Relaxed structures: P-6m2 WC(10-10) on Im-3m Ta(100)

5 cells of WC(10-10) on 4 of Ta(100), with [2-423] along [001]; the film is strained by +4.0% and +1.4% in the plane and −1.7% along its normal. The learned potential PET-MAD placed the film on the substrate, for up to three pairs of terminations. DFT then relaxed up to 6 Å on each side of the interface, with the rest of the substrate held and the rest of the film rigid, and the same atoms of each slab alone.

The strained slab of P-6m2 WC(10-10) alone (25 C and 25 W atoms), relaxed in r2SCAN+rVV10:
50
Lattice="6.588 0 0 0 6.588 0 0 0 24" pbc="T T F"
C 2.962 0.669 6.79
C 5.598 1.987 6.79
C 1.645 3.304 6.79
C 4.28 4.622 6.79
C 0.327 5.94 6.79
W 4.938 0.01 7.352
W 0.985 1.327 7.352
W 3.62 2.644 7.352
W 6.255 3.963 7.352
W 2.303 5.28 7.352
C 1.646 0.011 9.056
C 4.281 1.328 9.056
C 0.328 2.646 9.056
C 2.964 3.964 9.056
C 5.599 5.281 9.056
W 6.257 0.67 9.863
W 2.304 1.988 9.863
W 4.94 3.305 9.863
W 0.987 4.623 9.863
W 3.622 5.941 9.863
C 2.964 0.67 11.53
C 5.599 1.987 11.53
C 1.647 3.305 11.53
C 4.282 4.623 11.53
C 0.329 5.94 11.53
W 4.937 0.012 12.349
W 0.984 1.329 12.349
W 3.62 2.647 12.349
W 6.255 3.964 12.349
W 2.302 5.282 12.349
C 1.643 0.011 14.001
C 4.279 1.329 14.001
C 0.326 2.647 14.001
C 2.961 3.964 14.001
C 5.596 5.282 14.001
W 6.254 0.671 14.84
W 2.301 1.989 14.84
W 4.937 3.306 14.84
W 0.984 4.624 14.84
W 3.619 5.942 14.84
C 2.958 0.669 16.541
C 5.593 1.987 16.541
C 1.64 3.305 16.541
C 4.275 4.622 16.541
C 0.322 5.94 16.541
W 4.935 0.01 17.212
W 0.982 1.327 17.212
W 3.617 2.645 17.212
W 6.252 3.962 17.212
W 2.299 5.28 17.212
